Relaxed point defects in Bi2SeS2 (R-3m)

Each is one defect in a periodic cell, named by the atoms that it adds and removes. Nearby atoms may have rearranged, and its site needn't be the most stable one. Unless it was free, the lattice is the bulk crystal's, which may come from another functional.

One S vacancy (Bi20S19Se10, charge +2), relaxed in r2SCAN+rVV10:
49
Lattice="-10.1629 3.5205 0 -4.0652 -4.6941 -9.4851 -6.0978 -5.8676 9.4851" pbc="T T T"
Bi -12.187 -2.342 -7.54
Bi -8.124 -2.315 -7.474
S -14.225 -3.49 -6.084
S -10.135 -3.499 -6.127
S -6.036 -3.5 -6.056
S -12.227 -0.012 -6.099
S -8.131 -4.751 -3.364
S -16.31 -4.718 -3.364
S -12.177 -4.687 -3.388
S -6.059 -1.131 -3.378
S -10.14 -1.226 -3.339
Bi -10.201 -5.916 -2.052
Bi -18.341 -5.932 -2.024
Bi -14.237 -5.859 -1.96
Bi -8.059 -2.34 -1.983
Bi -6.221 -5.964 -1.914
Bi -12.065 -2.423 -1.909
Bi -4.055 -2.192 -1.905
Bi -10.168 1.165 -1.949
Se -8.035 -6.988 -0.122
Se -10.26 -3.469 -0.119
Se -4.07 -0.101 -0.121
Se -16.238 -7.039 0.008
Se -12.193 -7.046 -0.027
Se -14.238 -3.543 0.034
Se -6.112 -3.523 0.016
Se -12.188 0.005 0.037
Se -8.134 -0.012 -0.02
Bi -10.199 -8.241 2.011
Bi -16.259 -4.71 1.977
Bi -12.198 -4.693 1.98
Bi -8.081 -4.689 2.039
Bi -14.212 -1.178 1.97
Bi -6.105 -1.189 1.98
Bi -2.001 -1.191 1.983
Bi -10.155 -1.139 2.003
S -14.238 -5.894 3.397
S -10.156 -5.864 3.362
S -6.133 -5.861 3.392
S -12.19 -2.346 3.373
S -8.111 -2.344 3.394
S -4.044 -2.339 3.356
S -6.095 -3.55 6.033
S -8.158 -7.03 6.127
S -14.269 -3.549 6.053
S -10.178 -3.493 6.089
Bi -12.229 -4.64 7.464
Bi -8.122 -4.645 7.457
Se -6.098 -5.865 9.465

One S vacancy (Bi20S19Se10, charge -2), relaxed in r2SCAN+rVV10:
49
Lattice="-10.1629 3.5205 0 -4.0652 -4.6941 -9.4851 -6.0978 -5.8676 9.4851" pbc="T T T"
Se -14.189 -1.253 -9.393
Bi -8.12 -2.41 -7.505
Bi -12.485 -2.5 -7.048
S -6.06 -3.575 -6.195
S -12.102 0.084 -6.189
S -10.239 -3.543 -6.045
S -13.928 -1.991 -4.31
S -10.111 -1.138 -3.456
S -12.098 -4.861 -3.389
S -16.257 -4.824 -3.42
S -8.07 -4.556 -3.394
S -6.14 -1.183 -3.332
Bi -12.25 -2.437 -2.355
Bi -5.748 -5.501 -2.342
Bi -18.236 -5.852 -1.977
Bi -4.222 -2.511 -1.982
Bi -10.204 1.182 -2.008
Bi -14.316 -5.909 -1.939
Bi -10.051 -5.856 -1.937
Bi -8.181 -2.284 -1.918
Se -14.226 -3.466 -0.157
Se -10.181 -3.559 -0.073
Se -12.191 -7.085 -0.005
Se -16.244 -7.048 0.007
Se -8.082 -7.038 -0.009
Se -6.146 -3.477 0.019
Se -12.23 -0.013 -0.031
Se -4.084 -0.011 0.093
Se -8.151 0.086 0.11
Bi -10.113 -8.215 1.892
Bi -16.216 -4.677 1.859
Bi -12.226 -4.674 1.882
Bi -8.217 -4.664 1.93
Bi -1.959 -1.343 1.927
Bi -14.268 -1.187 1.974
Bi -6.142 -1.177 1.98
Bi -10.248 -1.007 1.96
S -6.14 -5.855 3.329
S -14.185 -5.818 3.324
S -10.211 -5.843 3.319
S -12.219 -2.352 3.322
S -8.226 -2.307 3.329
S -4.078 -2.393 3.361
S -8.155 -7.1 6.12
S -14.213 -3.55 6.146
S -6.115 -3.599 6.145
S -10.152 -3.632 6.181
Bi -8.103 -4.774 7.57
Bi -12.184 -4.722 7.6

One Se vacancy (Bi20S20Se9, charge +2), relaxed in r2SCAN+rVV10:
49
Lattice="-10.1629 3.5205 0 -4.0652 -4.6941 -9.4851 -6.0978 -5.8676 9.4851" pbc="T T T"
Bi -8.132 -2.313 -7.564
Bi -12.247 -2.322 -7.455
S -6.132 -3.499 -6.071
S -10.331 -3.418 -6.147
S -14.234 -3.545 -6.047
S -12.19 0.021 -6.048
S -16.387 -4.792 -3.351
S -8.17 -4.672 -3.388
S -14.265 -1.207 -3.36
S -10.15 -1.022 -3.353
S -12.217 -4.694 -3.345
S -6.097 -1.182 -3.348
Bi -10.156 1.197 -2.05
Bi -18.307 -5.893 -2.035
Bi -10.166 -5.852 -1.984
Bi -6.162 -5.856 -1.985
Bi -4.051 -2.359 -1.986
Bi -14.187 -5.901 -1.915
Bi -12.235 -2.331 -1.941
Bi -8.116 -2.329 -1.942
Se -12.231 -7.056 -0.01
Se -8.14 -7.052 -0.005
Se -16.265 -7.036 0.006
Se -14.211 -3.52 -0.013
Se -10.157 -3.526 -0.005
Se -6.106 -3.531 0.003
Se -12.176 0.005 -0.005
Se -8.084 0.007 0.002
Se -4.05 -0.016 -0.017
Bi -12.2 -4.724 1.932
Bi -8.08 -4.717 1.93
Bi -6.13 -1.153 1.907
Bi -10.162 -8.248 2.041
Bi -16.268 -4.696 1.976
Bi -14.154 -1.192 1.974
Bi -10.152 -1.199 1.975
Bi -2.009 -1.158 2.026
S -10.162 -6.028 3.34
S -14.221 -5.865 3.34
S -6.049 -5.845 3.348
S -8.102 -2.355 3.336
S -3.929 -2.258 3.342
S -12.148 -2.381 3.377
S -8.129 -7.069 6.039
S -6.079 -3.506 6.035
S -14.186 -3.552 6.061
S -9.985 -3.634 6.135
Bi -8.067 -4.725 7.445
Bi -12.184 -4.735 7.554

One Se vacancy (Bi20S20Se9, charge -2), relaxed in r2SCAN+rVV10:
49
Lattice="-10.1629 3.5205 0 -4.0652 -4.6941 -9.4851 -6.0978 -5.8676 9.4851" pbc="T T T"
Bi -5.846 -5.716 -7.52
Bi -8.197 -2.366 -7.543
Bi -12.458 -2.192 -7.534
S -10.178 -3.498 -6.188
S -14.234 -3.528 -6.026
S -6.113 -3.523 -6.02
S -12.172 -0.024 -6.023
S -6.097 -1.166 -3.366
S -16.259 -4.758 -3.315
S -12.188 -4.709 -3.341
S -8.146 -4.719 -3.339
S -14.235 -1.195 -3.341
S -10.182 -1.19 -3.333
Bi -10.178 -5.876 -1.958
Bi -4.084 -2.379 -1.95
Bi -12.159 -2.304 -1.981
Bi -8.168 -2.292 -1.972
Bi -10.147 1.507 -1.982
Bi -6.138 -5.962 -1.946
Bi -14.248 -5.912 -1.947
Se -16.295 -7.051 0.022
Se -12.14 -7.096 0.01
Se -8.142 -7.098 0.005
Se -14.25 -3.54 0.033
Se -10.158 -3.527 -0.007
Se -6.064 -3.512 -0.044
Se -8.175 0.044 -0.023
Se -4.025 0.002 -0.03
Se -12.173 0.05 -0.019
Bi -16.227 -4.673 1.938
Bi -10.136 -1.177 1.947
Bi -14.183 -1.087 1.937
Bi -6.067 -1.136 1.943
Bi -10.169 -8.549 1.976
Bi -12.15 -4.757 1.964
Bi -8.154 -4.746 1.966
S -10.133 -5.864 3.322
S -6.079 -5.852 3.331
S -12.168 -2.335 3.329
S -8.132 -2.343 3.333
S -4.056 -2.295 3.307
S -14.221 -5.881 3.358
S -8.144 -7.025 6.013
S -14.201 -3.526 6.009
S -6.086 -3.527 6.016
S -10.133 -3.557 6.184
Bi -7.87 -4.851 7.517
Bi -12.122 -4.689 7.537
Bi -14.467 -1.337 7.504

One Se vacancy (Bi20S20Se9, charge -1, atomic moments summing to 0.6 μB), relaxed in r2SCAN+rVV10:
49
Lattice="-10.1629 3.5205 0 -4.0652 -4.6941 -9.4851 -6.0978 -5.8676 9.4851" pbc="T T T"
Bi -8.173 -2.352 -7.544
Bi -12.375 -2.241 -7.543
S -10.228 -3.468 -6.195
S -14.234 -3.518 -6.058
S -6.103 -3.53 -6.058
S -12.185 -0.018 -6.057
S -12.188 -4.699 -3.359
S -8.148 -4.71 -3.364
S -14.238 -1.198 -3.352
S -6.098 -1.171 -3.367
S -16.317 -4.775 -3.304
S -10.176 -1.115 -3.313
Bi -18.459 -5.982 -1.956
Bi -14.228 -5.9 -1.951
Bi -10.173 -5.866 -1.97
Bi -6.14 -5.926 -1.953
Bi -4.076 -2.373 -1.964
Bi -12.175 -2.309 -1.973
Bi -8.155 -2.306 -1.972
Bi -10.149 1.415 -1.958
Se -12.169 -7.071 0.004
Se -8.134 -7.076 0.003
Se -16.271 -7.049 0.014
Se -14.237 -3.536 0.019
Se -10.158 -3.525 -0.005
Se -6.08 -3.515 -0.031
Se -12.182 0.026 -0.015
Se -8.147 0.021 -0.016
Se -4.046 -0.002 -0.024
Bi -10.167 -8.466 1.947
Bi -14.179 -1.122 1.945
Bi -6.088 -1.148 1.945
Bi -1.85 -1.066 1.943
Bi -16.24 -4.678 1.954
Bi -12.16 -4.744 1.961
Bi -8.141 -4.741 1.963
Bi -10.143 -1.185 1.962
S -10.14 -5.933 3.302
S -6.078 -5.853 3.342
S -8.13 -2.352 3.349
S -4.001 -2.277 3.293
S -14.218 -5.879 3.357
S -12.168 -2.341 3.354
S -8.132 -7.033 6.046
S -14.21 -3.521 6.048
S -6.083 -3.531 6.047
S -10.084 -3.585 6.186
Bi -7.95 -4.805 7.528
Bi -12.144 -4.702 7.538

One Bi vacancy (Bi19S20Se10, charge -3), relaxed in r2SCAN+rVV10:
49
Lattice="-10.1629 3.5205 0 -4.0652 -4.6941 -9.4851 -6.0978 -5.8676 9.4851" pbc="T T T"
Bi -12.222 -2.365 -7.559
Bi -8.141 -2.294 -7.532
S -10.159 -3.483 -6.152
S -6.12 -3.486 -6.155
S -12.232 -0.022 -6.165
S -14.239 -3.538 -6.122
S -16.249 -4.675 -3.378
S -12.195 -4.682 -3.373
S -8.135 -4.691 -3.354
S -14.253 -1.166 -3.366
S -10.212 -1.181 -3.354
S -6.095 -1.207 -3.362
Bi -18.31 -5.902 -2.004
Bi -10.165 -5.861 -1.987
Bi -6.081 -5.859 -1.935
Bi -14.243 -5.792 -1.924
Bi -8.065 -2.369 -1.893
Bi -4.072 -2.363 -1.925
Bi -12.189 -2.329 -1.933
Bi -10.234 1.109 -1.912
Se -8.117 0.018 -0.065
Se -16.273 -7.06 -0.045
Se -12.202 -7.054 -0.042
Se -8.139 -7.038 -0.018
Se -14.257 -3.532 -0.042
Se -10.185 -3.524 -0.035
Se -6.12 -3.523 -0.019
Se -12.185 -0.006 -0.022
Se -4.055 0.025 -0.009
Bi -10.184 -8.217 1.936
Bi -8.013 -4.753 2.031
Bi -16.245 -4.58 2.009
Bi -12.181 -4.561 2.016
Bi -10.205 -1.246 2.018
Bi -6.007 -1.242 2.007
Bi -2.133 -1.249 2
S -10.177 -5.883 3.335
S -6.16 -5.92 3.393
S -14.226 -5.813 3.386
S -12.074 -2.372 3.389
S -8.066 -2.362 3.387
S -4.059 -2.268 3.366
S -8.188 -7.083 6.128
S -10.132 -3.552 6.112
S -14.214 -3.508 6.082
S -6.095 -3.523 6.086
Bi -12.219 -4.668 7.484
Bi -8.158 -4.689 7.496
Se -16.232 -2.342 9.443

One interstitial S atom (Bi20S21Se10, charge -2), loosely relaxed in r2SCAN+rVV10:
51
Lattice="-10.1629 3.5205 0 -4.0652 -4.6941 -9.4851 -6.0978 -5.8676 9.4851" pbc="T T T"
S -7.136 -2.961 -8.037
Bi -12.148 -2.316 -7.531
Bi -6.163 -5.566 -7.432
S -14.224 -3.536 -6.254
S -12.157 0.047 -6.207
S -10.319 -3.646 -6.084
Bi -7.808 -2.474 -5.622
S -5.359 -3.807 -5.518
S -12.214 -4.747 -3.487
S -7.918 -4.518 -3.46
S -16.368 -4.717 -3.435
S -14.078 -1.609 -3.366
S -10.071 -1.191 -3.412
S -6.152 -1.11 -3.429
Bi -10.181 -5.923 -2.166
Bi -4.033 -2.401 -2.198
Bi -14.211 -5.858 -2.05
Bi -6.049 -5.935 -2.016
Bi -10.155 1.201 -2.037
Bi -18.259 -5.898 -1.919
Bi -12.12 -2.455 -1.947
Bi -8.088 -2.329 -1.863
Se -4.227 -0.398 -0.359
Se -12.022 -6.737 -0.337
Se -16.223 -7.05 -0.08
Se -14.182 -3.493 -0.067
Se -12.239 0.014 -0.147
Se -8.134 0.067 -0.07
Se -8.182 -7.052 -0.036
Se -10.036 -3.591 -0.041
Se -6.087 -3.593 -0.04
Se -10.179 3.46 -0.013
Bi -10.165 -1.121 1.847
Bi -16.282 -4.713 1.861
Bi -12.201 -4.657 1.897
Bi -8.129 -4.745 1.883
Bi -6.111 -1.164 1.898
Bi -14.204 -1.128 1.906
Bi -10.431 -8.254 1.961
S -8.172 -2.344 3.249
S -10.24 -5.897 3.304
S -6.037 -5.881 3.269
S -14.202 -5.606 3.331
S -12.154 -2.291 3.288
S -4.116 -2.273 3.344
S -8.107 -6.94 6.055
S -6.214 -3.634 6.091
S -14.242 -3.475 6.087
S -10.13 -3.539 6.084
Bi -12.178 -4.64 7.506
Bi -8.169 -4.671 7.608

One interstitial Se atom (Bi20S20Se11, charge -2), loosely relaxed in r2SCAN+rVV10:
51
Lattice="-10.1629 3.5205 0 -4.0652 -4.6941 -9.4851 -6.0978 -5.8676 9.4851" pbc="T T T"
Se -7.226 -2.918 -8.095
Bi -12.151 -2.312 -7.511
Bi -6.166 -5.583 -7.425
S -14.229 -3.546 -6.251
S -12.155 0.047 -6.19
S -10.346 -3.648 -6.046
S -5.378 -3.798 -5.521
Bi -7.84 -2.448 -5.548
S -12.225 -4.76 -3.497
S -16.37 -4.725 -3.427
S -7.89 -4.495 -3.449
S -14.081 -1.644 -3.379
S -10.053 -1.196 -3.408
S -6.158 -1.098 -3.433
Bi -4.019 -2.412 -2.266
Bi -10.164 -5.927 -2.213
Bi -6.041 -5.95 -2.006
Bi -14.207 -5.863 -2.045
Bi -12.114 -2.468 -1.955
Bi -10.151 1.204 -2.029
Bi -18.261 -5.9 -1.907
Bi -8.081 -2.325 -1.824
Se -11.979 -6.708 -0.369
Se -4.227 -0.458 -0.397
Se -12.247 0.001 -0.168
Se -16.236 -7.041 -0.076
Se -14.177 -3.495 -0.066
Se -8.13 0.075 -0.06
Se -8.184 -7.046 -0.042
Se -10.034 -3.591 -0.049
Se -6.077 -3.595 -0.035
Se -10.18 3.452 -0.008
Bi -10.166 -1.121 1.833
Bi -16.287 -4.712 1.872
Bi -12.201 -4.657 1.905
Bi -8.126 -4.744 1.87
Bi -6.109 -1.151 1.912
Bi -14.203 -1.128 1.909
Bi -10.432 -8.247 1.958
S -8.169 -2.34 3.238
S -10.238 -5.895 3.302
S -6.039 -5.871 3.265
S -12.146 -2.294 3.286
S -14.208 -5.571 3.352
S -4.12 -2.278 3.354
S -8.086 -6.928 6.043
S -6.216 -3.65 6.085
S -14.234 -3.475 6.101
S -10.124 -3.544 6.089
Bi -12.167 -4.64 7.52
Bi -8.163 -4.677 7.61

One interstitial Se atom (Bi20S20Se11, charge -1, atomic moments summing to 0.7 μB), loosely relaxed in r2SCAN+rVV10:
51
Lattice="-10.1629 3.5205 0 -4.0652 -4.6941 -9.4851 -6.0978 -5.8676 9.4851" pbc="T T T"
Se -7.062 -3.028 -7.796
Bi -12.135 -2.309 -7.581
S -14.153 -3.61 -6.217
S -12.075 0.042 -6.183
S -10.388 -3.623 -6.064
S -5.376 -3.899 -5.536
Bi -8.075 -2.339 -5.423
S -16.367 -4.693 -3.453
S -12.234 -4.731 -3.491
S -14.163 -1.472 -3.499
S -7.992 -4.518 -3.444
S -10.03 -1.18 -3.387
S -6.158 -1.156 -3.414
Bi -14.217 -5.873 -2.066
Bi -10.216 -5.928 -2.127
Bi -6.067 -5.92 -2.068
Bi -4.019 -2.354 -2.13
Bi -12.159 -2.438 -2.025
Bi -10.145 1.246 -2.019
Bi -18.265 -5.881 -1.935
Bi -8.089 -2.346 -1.787
Se -4.211 -0.259 -0.361
Se -12.093 -6.82 -0.334
Se -16.22 -7.066 -0.094
Se -10.128 -3.581 -0.08
Se -14.168 -3.483 -0.13
Se -12.228 0.025 -0.109
Se -8.11 0.07 -0.054
Se -8.204 -7.031 -0.045
Se -6.061 -3.56 -0.023
Se -0.037 -0.039 -0.034
Bi -16.272 -4.697 1.825
Bi -10.133 -1.176 1.844
Bi -12.195 -4.71 1.881
Bi -8.12 -4.727 1.876
Bi -14.181 -1.158 1.906
Bi -6.052 -1.153 1.879
Bi -10.272 -8.269 2.026
Bi -2.001 -1.088 2.08
S -6.081 -5.875 3.247
S -8.118 -2.337 3.236
S -10.212 -5.884 3.317
S -12.147 -2.347 3.274
S -4.091 -2.326 3.349
S -14.245 -5.549 3.359
S -8.102 -6.986 6.017
S -6.177 -3.601 6.042
S -10.135 -3.53 6.022
S -14.28 -3.439 6.071
Bi -8.145 -4.675 7.492
Bi -12.171 -4.634 7.457

One interstitial Bi atom (Bi21S20Se10, charge +5), loosely relaxed in r2SCAN+rVV10:
51
Lattice="-10.1629 3.5205 0 -4.0652 -4.6941 -9.4851 -6.0978 -5.8676 9.4851" pbc="T T T"
Bi -6.224 -3.568 -8.441
Bi -12.281 -2.387 -7.56
Bi -8.404 -1.962 -6.87
S -12.095 0.011 -6.051
S -14.186 -3.765 -6.042
S -10.352 -3.453 -5.99
S -6.206 -2.586 -5.307
S -6.159 -1.461 -3.6
S -12.198 -4.754 -3.458
S -14.285 -1.315 -3.453
S -8.156 -4.768 -3.385
S -16.297 -4.661 -3.39
S -10.167 -1.304 -3.396
Bi -10.203 -5.953 -2.064
Bi -12.207 -2.498 -2.05
Bi -3.999 -2.522 -2.057
Bi -10.173 1.094 -2.065
Bi -14.287 -5.857 -2.047
Bi -6.093 -5.887 -1.969
Bi -18.348 -5.785 -1.999
Bi -8.226 -2.501 -1.937
Se -4.147 -0.084 -0.227
Se -16.302 -7.152 -0.075
Se -12.246 -7.029 -0.101
Se -14.197 -3.618 0.007
Se -10.233 -3.631 -0.015
Se -6.036 -3.465 0.008
Se -12.207 -0.027 0.036
Se -8.093 -0.023 0.037
Se -8.239 -7.064 0.115
Bi -8.027 -4.59 1.902
Bi -14.27 -1.335 1.932
Bi -10.074 -1.334 1.914
Bi -6.071 -1.155 1.944
Bi -16.283 -4.593 1.954
Bi -12.187 -4.661 2.091
Bi -2.048 -1.8 2.187
Bi -9.849 -7.889 2.332
S -6.144 -5.883 3.377
S -12.185 -2.369 3.362
S -8.044 -2.319 3.364
S -9.976 -5.62 3.546
S -4.115 -2.587 3.453
S -14.373 -5.503 3.707
S -8.115 -7.218 5.95
S -6.104 -3.53 5.919
S -10.282 -3.462 5.968
S -14.292 -3.437 6.111
Bi -8.186 -4.747 7.032
Bi -12.261 -4.495 7.51
Se -6.16 -5.937 9.338

One interstitial Bi atom (Bi21S20Se10, charge +3), loosely relaxed in r2SCAN+rVV10:
51
Lattice="-10.1629 3.5205 0 -4.0652 -4.6941 -9.4851 -6.0978 -5.8676 9.4851" pbc="T T T"
Bi -12.219 -2.462 -7.598
Bi -8.245 -2.223 -7.507
S -12.323 0.013 -6.376
S -6.025 -3.45 -6.342
S -14.184 -3.561 -6.082
S -10.187 -3.471 -6.094
Bi -4.059 -2.347 -4.747
S -16.316 -4.668 -3.471
S -12.214 -4.661 -3.437
S -8.112 -4.709 -3.446
S -10.133 -1.269 -3.414
S -14.199 -1.085 -3.178
S -5.959 -1.188 -3.119
Bi -18.337 -5.879 -2.079
Bi -10.188 -5.862 -2.078
Bi -14.292 -5.802 -2.078
Bi -6.162 -5.897 -2.021
Bi -12.093 -2.404 -1.963
Bi -10.044 1.045 -1.989
Bi -8.154 -2.456 -1.936
Bi -4.016 -2.328 -1.373
Se -12.295 -6.977 -0.13
Se -8.085 -6.992 -0.116
Se -10.187 3.431 -0.125
Se -16.283 -7.011 0.002
Se -14.268 -3.497 0.032
Se -10.113 -3.544 -0.044
Se -8.099 -0.032 -0.011
Se -6.136 -3.57 0.105
Se -12.087 -0.067 0.122
Se -4.033 0.088 0.117
Bi -10.206 -8.234 1.363
Bi -16.231 -4.586 1.925
Bi -8.063 -4.671 2.013
Bi -12.29 -4.639 1.954
Bi -1.974 -1.271 1.991
Bi -14.195 -1.18 2.07
Bi -10.091 -1.241 2.069
Bi -6.047 -1.162 2.068
S -10.185 -5.953 3.172
S -6.11 -5.855 3.435
S -14.251 -5.773 3.402
S -12.17 -2.382 3.429
S -4.025 -2.324 3.428
S -8.065 -2.377 3.46
S -6.133 -3.546 6.05
S -14.198 -3.573 6.086
S -10.198 -3.483 6.072
S -8.189 -7.113 6.331
Bi -8.185 -4.603 7.485
Bi -12.163 -4.582 7.588

One interstitial Bi atom (Bi21S20Se10, charge +4, atomic moments summing to 0.6 μB), relaxed in r2SCAN+rVV10:
51
Lattice="-10.1629 3.5205 0 -4.0652 -4.6941 -9.4851 -6.0978 -5.8676 9.4851" pbc="T T T"
Se -14.134 -1.236 -9.242
Bi -12.152 -2.435 -7.276
Bi -8.117 -2.348 -7.274
S -14.196 -3.568 -5.921
S -10.13 -3.568 -5.877
S -6.084 -3.493 -5.896
S -12.191 -0.06 -5.937
S -14.307 -1.152 -3.353
S -16.242 -4.745 -3.28
S -12.25 -4.652 -3.303
S -8.197 -4.72 -3.331
S -6.126 -1.198 -3.316
S -10.219 -1.146 -3.314
Bi -6.175 -5.883 -1.961
Bi -12.285 -2.286 -1.958
Bi -18.226 -6.009 -1.877
Bi -10.23 -5.785 -1.897
Bi -4.152 -2.379 -1.896
Bi -8.188 -2.333 -1.944
Bi -14.229 -5.765 -1.777
Bi -10.101 1.117 -1.833
Se -8.185 -7.126 -0.018
Se -10.306 -3.473 0.01
Se -6.091 -3.492 0.015
Se -16.243 -7.086 0.091
Se -14.295 -3.504 0.127
Se -8.094 -0.031 0.087
Se -12.257 0.015 0.178
Se -4.104 -0.044 0.235
Se -12.192 -6.972 0.25
Bi -8.202 -4.732 1.492
Bi -16.322 -4.829 2.007
Bi -10.146 -8.312 2.144
Bi -12.326 -4.567 2.115
Bi -14.206 -1.086 2.057
Bi -10.248 -1.14 2.071
Bi -6.056 -1.177 2.152
Bi -2.016 -1.203 2.209
S -6.258 -5.879 3.237
S -10.137 -5.813 3.287
S -8.147 -2.443 3.312
S -14.313 -5.824 3.522
S -12.224 -2.268 3.53
S -4.071 -2.344 3.566
Bi -8.139 -4.729 4.877
S -14.23 -3.629 6.205
S -8.143 -6.994 6.421
S -6.163 -3.572 6.432
S -10.053 -3.537 6.486
Bi -12.237 -4.811 7.658
Bi -8.117 -4.674 8.253

S in place of one Bi atom (Bi19S21Se10, charge +1), loosely relaxed in r2SCAN+rVV10:
50
Lattice="-10.1629 3.5205 0 -4.0652 -4.6941 -9.4851 -6.0978 -5.8676 9.4851" pbc="T T T"
Se -4.094 -4.712 -9.414
Bi -8.117 -2.425 -7.478
Bi -12.148 -2.308 -7.436
S -10.147 -3.58 -6.106
S -6.08 -3.568 -6.116
S -14.217 -3.496 -6.123
S -12.143 0.055 -6.104
S -12.2 -4.689 -3.372
S -8.13 -4.738 -3.383
S -14.233 -1.19 -3.386
S -10.203 -1.165 -3.375
S -6.101 -1.165 -3.39
S -16.266 -4.692 -3.342
Bi -18.281 -5.874 -1.99
Bi -10.172 -5.878 -1.972
Bi -8.101 -2.391 -1.959
Bi -4.091 -2.351 -1.979
Bi -12.211 -2.315 -2.018
Bi -10.23 1.144 -1.956
Bi -6.106 -5.87 -1.942
Bi -14.213 -5.796 -1.907
Se -6.11 -3.497 -0.055
Se -8.134 -7.044 0.01
Se -14.229 -3.542 -0.023
Se -10.127 -3.532 0.042
Se -12.191 0.021 -0.046
Se -4.069 -0.029 0.012
Se -16.262 -6.998 0.056
Se -12.196 -6.998 0.056
Se -8.143 -0.039 0.106
Bi -16.182 -4.715 1.872
Bi -12.273 -4.749 1.897
Bi -8.173 -4.616 1.878
Bi -6.165 -1.254 1.905
Bi -1.96 -1.193 1.86
Bi -10.215 -1.065 1.89
Bi -10.133 -8.203 2.023
S -14.243 -1.172 2.406
S -10.168 -5.811 3.328
S -5.694 -5.635 3.313
S -4.072 -2.805 3.307
S -8.2 -2.317 3.315
S -12.608 -2.108 3.303
S -14.224 -5.895 3.352
S -8.111 -7.015 6.088
S -14.192 -3.528 6.139
S -10.196 -3.55 6.095
S -6.13 -3.531 6.136
Bi -12.178 -4.685 7.462
Bi -8.169 -4.704 7.497

Se in place of one Bi atom (Bi19S20Se11, charge +1), loosely relaxed in r2SCAN+rVV10:
50
Lattice="-10.1629 3.5205 0 -4.0652 -4.6941 -9.4851 -6.0978 -5.8676 9.4851" pbc="T T T"
Se -4.1 -4.703 -9.434
Bi -8.119 -2.419 -7.479
Bi -12.157 -2.322 -7.449
S -10.157 -3.567 -6.103
S -6.082 -3.558 -6.111
S -14.222 -3.498 -6.121
S -12.146 0.042 -6.099
S -12.211 -4.698 -3.369
S -8.125 -4.742 -3.388
S -14.229 -1.185 -3.376
S -10.188 -1.171 -3.371
S -6.097 -1.165 -3.384
S -16.274 -4.695 -3.347
Bi -18.289 -5.862 -1.985
Bi -10.172 -5.872 -1.976
Bi -8.119 -2.377 -1.977
Bi -12.218 -2.324 -2.003
Bi -4.082 -2.345 -1.97
Bi -10.207 1.162 -1.957
Bi -6.107 -5.871 -1.942
Bi -14.229 -5.82 -1.924
Se -16.27 -7.008 0.048
Se -12.197 -7.003 0.049
Se -8.135 -7.045 0.006
Se -14.221 -3.531 -0.004
Se -10.125 -3.531 0.038
Se -6.094 -3.501 -0.038
Se -12.198 0.01 -0.024
Se -4.072 -0.016 0.005
Se -8.144 -0.039 0.085
Bi -16.192 -4.725 1.88
Bi -12.259 -4.746 1.906
Bi -8.164 -4.628 1.888
Bi -6.153 -1.235 1.91
Bi -1.966 -1.19 1.871
Bi -10.195 -1.082 1.9
Bi -10.133 -8.207 2.022
Se -14.244 -1.178 2.274
S -10.157 -5.821 3.338
S -5.791 -5.691 3.336
S -4.071 -2.687 3.331
S -8.182 -2.323 3.323
S -12.512 -2.167 3.332
S -14.223 -5.894 3.353
S -8.1 -7.012 6.089
S -14.213 -3.531 6.137
S -10.213 -3.53 6.092
S -6.13 -3.526 6.13
Bi -12.189 -4.691 7.471
Bi -8.161 -4.7 7.493

Bi in place of one S atom (Bi21S19Se10, charge -1), loosely relaxed in r2SCAN+rVV10:
50
Lattice="-10.1629 3.5205 0 -4.0652 -4.6941 -9.4851 -6.0978 -5.8676 9.4851" pbc="T T T"
Bi -12.171 -2.351 -7.535
Bi -8.162 -2.357 -7.507
S -14.232 -3.53 -6.144
S -10.211 -3.521 -6.104
S -6.191 -3.544 -6.133
S -12.116 0.013 -6.127
Bi -14.232 -1.182 -3.964
S -12.187 -4.755 -3.372
S -16.283 -4.736 -3.364
S -8.181 -4.707 -3.375
S -10.11 -1.18 -3.385
S -6.126 -1.159 -3.371
Bi -12.184 -2.347 -2.062
Bi -14.234 -5.853 -1.956
Bi -6.104 -5.86 -2.05
Bi -4.078 -2.338 -2.038
Bi -10.186 1.171 -1.964
Bi -18.306 -5.867 -1.931
Bi -10.163 -5.865 -1.928
Bi -8.127 -2.36 -1.943
Se -16.284 -7.025 0
Se -14.189 -3.506 0.008
Se -6.079 -3.525 0.029
Se -12.173 -0.011 -0.01
Se -8.126 0.002 -0.005
Se -0.028 -0.01 0.013
Se -8.201 -7.099 0.096
Se -12.209 -7.039 0.053
Se -10.062 -3.567 0.079
Se -4.079 0.096 0.068
Bi -10.169 -1.216 1.942
Bi -2.073 -1.189 1.926
Bi -10.125 -8.18 1.971
Bi -12.19 -4.686 1.984
Bi -8.125 -4.688 1.98
Bi -16.18 -4.65 1.963
Bi -14.215 -1.179 1.966
Bi -6.096 -1.198 1.972
S -10.155 -5.865 3.404
S -6.013 -5.865 3.396
S -14.192 -5.802 3.395
S -12.168 -2.329 3.384
S -8.123 -2.342 3.383
S -4.076 -2.349 3.384
S -8.122 -7.003 6.117
S -14.229 -3.512 6.142
S -10.165 -3.507 6.133
S -6.114 -3.515 6.147
Bi -12.207 -4.684 7.531
Bi -8.142 -4.678 7.552
